Relaxed point defects in AlGa3P4 (P-43m)

Each is one defect in a periodic cell, named by the atoms that it adds and removes. Nearby atoms may have rearranged, and its site needn't be the most stable one. Unless it was free, the lattice is the bulk crystal's, which may come from another functional.

One interstitial Al atom (Al7Ga18P24, charge +3), relaxed in r2SCAN:
49
Lattice="-5.4598 -5.4598 5.4598 -5.4598 5.4598 5.4598 -5.4598 0 -10.9196" pbc="T T T"
P -6.799 1.339 -6.837
Ga -8.178 -2.568 -5.452
Al -5.437 0.021 -5.431
Ga -8.175 2.61 -5.449
P -9.551 -4.09 -4.092
P -6.781 -1.341 -4.065
P -9.551 1.337 -4.061
Ga -10.84 2.811 -2.789
Ga -10.974 -2.647 -2.653
Ga -8.141 0.013 -2.71
Ga -2.736 0.001 -2.72
Ga -5.355 2.672 -2.642
P -9.495 -1.374 -1.37
P -4.086 -1.346 -1.353
P -6.811 1.385 -1.35
P -6.783 -4.059 -1.34
P -15.005 -1.341 -1.342
P -12.263 1.368 -1.345
P -9.551 4.084 -1.318
Ga -8.148 -2.718 0.031
Al -13.641 0.017 0.016
Al -10.759 0.017 0.013
Al -5.448 0.006 0.01
Al -0.138 0.015 0.007
Ga -8.153 2.734 0.025
P -9.528 -4.076 1.362
P -1.398 -1.375 1.391
P -12.264 -1.341 1.363
P -6.804 -1.347 1.377
P -9.507 1.395 1.4
P -4.084 1.384 1.371
P -6.818 4.129 1.372
Ga -5.465 -2.72 2.731
Ga -8.156 0.004 2.737
Ga -2.748 0.016 2.73
Ga -10.884 2.744 2.747
Ga -5.541 2.671 2.663
Ga -13.63 0.018 2.887
P -6.845 -4.067 4.077
P -9.53 -1.331 4.107
P -4.112 -1.338 4.081
P -6.82 1.38 4.12
Ga -8.2 2.74 5.448
Ga -8.198 -2.73 5.456
Al -10.905 0.006 5.469
Al -5.455 0.018 5.455
P -6.805 -1.375 6.8
P -9.565 1.4 6.817
Ga -8.182 0.02 8.057

P in place of one Ga atom (Al6Ga17P25, charge +2), loosely relaxed in r2SCAN:
48
Lattice="-5.4598 -5.4598 5.4598 -5.4598 5.4598 5.4598 -5.4598 0 -10.9196" pbc="T T T"
P -6.756 1.457 -6.903
P -9.569 4.112 -6.797
Ga -8.188 -2.665 -5.474
Al -10.881 -0.003 -5.464
Al -5.408 0.019 -5.471
Ga -8.195 2.79 -5.444
P -6.807 -1.343 -4.126
P -9.548 1.371 -4.109
P -4.098 1.37 -4.083
P -9.619 -4.021 -4.03
P -12.229 -1.43 -4.021
Ga -8.181 0.002 -2.784
P -10.91 -2.713 -2.732
Ga -13.667 0.008 -2.68
Ga -2.732 -0.017 -2.731
Ga -10.923 2.741 -2.729
Ga -5.471 2.72 -2.71
P -9.618 -1.42 -1.423
P -4.089 -1.377 -1.365
P -6.85 1.34 -1.366
P -9.555 4.083 -1.359
P -12.3 1.372 -1.348
Ga -8.178 -2.784 0.006
Al -10.965 0.007 0.015
Al -5.469 -0.016 -0.015
Al -0.056 0.012 0.004
Ga -8.188 2.711 0.007
P -6.835 -1.372 1.343
P -12.304 -1.341 1.39
P -9.545 1.335 1.353
P -4.118 1.368 1.367
P -6.835 4.082 1.367
Ga -5.457 -2.738 2.71
Ga -8.189 -0.025 2.73
Ga -2.729 0.01 2.665
Ga -10.9 2.727 2.709
Ga -5.481 2.727 2.75
Ga -13.651 0.009 2.798
P -6.828 -4.09 4.084
P -9.548 -1.372 4.113
P -4.081 -1.339 4.07
P -6.831 1.33 4.111
P -12.26 1.367 4.095
Ga -8.191 2.711 5.449
Ga -8.206 -2.781 5.453
Al -10.913 -0.018 5.477
P -9.537 1.347 6.823
P -6.829 4.083 6.818

P in place of one Ga atom (Al6Ga17P25, charge +1, atomic moments summing to 0.5 μB), relaxed in r2SCAN:
48
Lattice="-5.4598 -5.4598 5.4598 -5.4598 5.4598 5.4598 -5.4598 0 -10.9196" pbc="T T T"
P -6.802 1.392 -6.858
Ga -8.19 -2.687 -5.465
Al -10.905 0.003 -5.463
Al -5.432 0.009 -5.464
Ga -8.192 2.776 -5.456
P -9.576 -4.077 -4.07
P -12.277 -1.379 -4.073
P -6.816 -1.35 -4.106
P -9.547 1.369 -4.109
P -4.096 1.365 -4.089
Ga -8.184 0.007 -2.757
P -10.922 -2.726 -2.729
Ga -13.662 0.011 -2.7
Ga -2.73 -0.013 -2.73
Ga -10.919 2.734 -2.731
Ga -5.462 2.723 -2.722
P -6.824 -4.092 -1.364
P -9.571 -1.378 -1.376
P -4.09 -1.375 -1.364
P -6.829 1.35 -1.363
P -12.291 1.37 -1.352
P -9.557 4.087 -1.359
Ga -8.185 -2.754 0.01
Al -10.938 0.006 0.008
Al -5.458 -0.01 -0.006
Al -0.03 0.006 0.003
Ga -8.188 2.714 -0.001
P -12.285 -1.353 1.374
P -6.825 -1.364 1.357
P -9.547 1.352 1.36
P -4.1 1.369 1.363
P -6.832 4.082 1.365
Ga -5.459 -2.736 2.72
Ga -8.192 -0.017 2.73
Ga -2.734 -0.004 2.689
Ga -10.912 2.725 2.723
Ga -5.471 2.722 2.738
Ga -13.648 -0.005 2.766
P -6.824 -4.094 4.089
P -9.559 -1.364 4.104
P -4.095 -1.351 4.085
P -6.836 1.349 4.104
P -4.108 4.107 4.104
Ga -8.197 -2.754 5.45
Al -10.925 -0.009 5.467
Ga -8.195 2.716 5.459
P -9.553 1.352 6.822
P -6.825 4.086 6.82

P in place of one Al atom (Al5Ga18P25, charge +2), loosely relaxed in r2SCAN:
48
Lattice="-5.4598 -5.4598 5.4598 -5.4598 5.4598 5.4598 -5.4598 0 -10.9196" pbc="T T T"
Ga -8.193 0.069 -8.18
P -6.837 1.393 -6.805
Ga -8.182 -2.727 -5.512
Al -5.463 -0.004 -5.442
Ga -8.192 2.744 -5.402
P -9.619 -4.156 -4.164
P -12.291 -1.355 -4.085
P -6.841 -1.389 -4.101
P -9.545 1.359 -4.088
P -4.081 1.36 -4.075
Ga -10.961 -2.723 -2.724
Ga -2.74 -0.053 -2.737
Ga -8.182 -0.021 -2.725
Ga -10.861 2.745 -2.738
Ga -5.452 2.712 -2.718
P -9.549 -1.392 -1.38
P -4.117 -1.362 -1.368
P -12.27 1.389 -1.397
P -6.833 1.356 -1.365
P -9.552 4.103 -1.361
P -15.077 -1.278 -1.299
Ga -8.189 -2.754 -0.007
Al -10.906 -0.001 -0.021
Al -5.477 -0.003 0.018
Ga -8.188 2.717 -0.002
P -1.301 -1.28 1.299
P -12.265 -1.365 1.363
P -6.834 -1.397 1.377
P -9.547 1.356 1.359
P -4.111 1.39 1.389
P -6.818 4.103 1.352
Ga -5.411 -2.72 2.714
Ga -13.635 -0.047 2.729
Ga -8.196 -0.018 2.718
Ga -10.926 2.712 2.711
Ga -5.514 2.747 2.735
P -6.765 -4.145 4.148
P -9.532 -1.392 4.093
P -4.081 -1.354 4.079
P -12.288 1.358 4.072
P -6.827 1.357 4.083
Al -10.904 -0.004 5.438
Ga -8.183 2.747 5.389
P -5.472 -5.442 5.456
Ga -8.196 -2.726 5.509
Al -5.456 0.02 5.457
P -9.53 1.395 6.799
Ga -8.184 0.062 8.174

Ga in place of one P atom (Al12Ga37P47, charge -2), relaxed in r2SCAN:
96
Lattice="5.4598 10.9196 5.4598 5.4598 5.4598 -10.9196 -5.4598 10.9196 -5.4598" pbc="T T T"
Ga 2.7 16.418 -13.676
Ga 0.006 13.683 -13.64
P 1.39 15.01 -12.261
P 4.096 23.206 -12.281
Ga 2.767 8.198 -10.908
Al 0.012 10.926 -10.919
Al 5.458 10.893 -10.919
Ga 2.727 13.644 -10.917
Al -0.003 16.381 -10.941
Ga 2.731 19.12 -10.942
P 1.37 12.293 -9.564
P -1.359 15.026 -9.555
P 4.098 15.023 -9.557
P 1.365 17.752 -9.566
P 4.092 20.486 -9.556
P 4.08 9.584 -9.52
Ga 2.757 5.475 -8.177
Ga 0.006 8.196 -8.188
Ga 5.486 8.175 -8.196
Ga -2.719 10.935 -8.162
Ga 2.715 10.933 -8.196
Ga 0.009 13.644 -8.211
Ga 5.463 13.652 -8.191
Ga 2.733 16.39 -8.192
Ga 8.184 16.403 -8.194
Ga 5.466 19.122 -8.193
Ga 2.731 21.85 -8.186
P 4.076 6.857 -6.79
P 1.365 9.565 -6.819
P 6.809 9.597 -6.793
P -1.33 12.315 -6.843
P 4.095 12.292 -6.819
P 1.369 15.017 -6.837
P 6.825 15.02 -6.823
P 4.109 17.752 -6.824
P 1.367 20.482 -6.821
P 6.834 20.475 -6.821
P 4.1 23.211 -6.822
Ga 2.731 2.736 -5.453
Ga -2.722 8.224 -5.454
Al -0.022 10.919 -5.461
Ga 2.727 13.653 -5.456
Al 0.017 16.387 -5.463
Al 5.473 16.388 -5.451
Ga 2.746 19.122 -5.458
Al -0.001 5.467 -5.448
Ga 2.707 8.184 -5.448
Al 5.456 10.927 -5.44
Ga -2.738 13.634 -5.435
Ga 8.174 13.635 -5.444
P 1.355 6.833 -4.09
P -1.344 9.549 -4.068
P 4.082 9.558 -4.089
Ga -4.122 12.285 -4.122
P 1.35 12.295 -4.095
P 6.799 12.287 -4.076
P 4.098 15.023 -4.091
P 9.523 14.995 -4.107
P -1.336 15.056 -4.111
P 1.383 17.748 -4.121
P 6.837 17.754 -4.092
P 4.101 20.49 -4.095
Ga 0.011 2.738 -2.693
Ga -2.727 5.471 -2.726
Ga 2.723 5.472 -2.744
Ga 0.002 8.185 -2.732
Ga 5.463 8.193 -2.732
Ga 2.724 10.933 -2.728
Ga -0.026 13.661 -2.727
Ga 5.462 13.662 -2.713
Ga -2.726 16.366 -2.725
Ga 2.732 16.391 -2.729
Ga 0.013 19.093 -2.745
P 1.397 4.126 -1.38
P -1.355 6.826 -1.355
P 4.1 6.832 -1.365
P 1.364 9.564 -1.362
P 4.094 12.293 -1.352
P 1.364 15.026 -1.368
P 6.824 15.03 -1.358
P 4.097 17.752 -1.36
P 1.352 20.453 -1.4
P -1.346 12.28 -1.345
Ga 2.728 8.193 0.004
Al 0 10.94 0.001
Al 5.466 10.928 0.012
Ga 2.726 13.663 0.007
Al 0.007 16.392 0.008
Al -0.008 21.815 -0.01
P 1.361 6.819 1.361
P 4.095 9.561 1.366
P 1.358 12.292 1.358
P 6.825 12.293 1.375
P 4.099 15.015 1.375
P 1.367 17.765 1.368
P 4.082 12.267 4.083
